Relaxed point defects in Fe11Mn9Ge12 (Amm2)

Each is one defect in a periodic cell, named by the atoms that it adds and removes. Nearby atoms may have rearranged, and its site needn't be the most stable one. Unless it was free, the lattice is the bulk crystal's, which may come from another functional.

One interstitial H atom (Fe11Ge12HMn9, net moment 54.6 μB), relaxed in r2SCAN with the lattice free:
33
Lattice="-0.0018 0 7.1719 -0.0009 -6.152 3.5859 9.7409 0 -0.0029" pbc="T T T"
H 8.912 -0.011 0.169
Mn 7.307 -1.463 0.859
Ge 9.736 -2.454 1.454
Mn 4.856 -0.011 1.68
Fe 9.672 -0.011 1.7
Mn 9.736 -4.753 2.779
Ge 2.366 -0.011 2.871
Ge 7.299 -0.011 2.887
Fe 3.625 -2.08 3.532
Fe 6.063 -2.086 3.537
Fe 1.192 -2.103 3.585
Fe 8.499 -2.101 3.581
Ge 4.829 -0.011 4.263
Ge 9.717 -0.011 4.307
Mn 2.394 -4.737 4.412
Mn 7.306 -4.711 4.445
Ge 4.843 -3.738 4.952
Ge 9.735 -3.72 5.04
Fe 2.53 -0.011 5.523
Fe 7.13 -0.011 5.465
Ge 2.413 -2.422 5.717
Ge 7.295 -2.409 5.726
Mn 4.856 -1.483 6.239
Mn 9.735 -1.421 6.365
Fe 3.624 -4.094 7.118
Fe 6.062 -4.088 7.123
Fe 1.191 -4.071 7.171
Fe 8.498 -4.073 7.167
Mn 2.393 -1.437 7.998
Ge 4.842 -2.436 8.538
Ge 2.412 -3.752 9.303
Ge 7.294 -3.765 9.312
Mn 4.855 -4.691 9.825
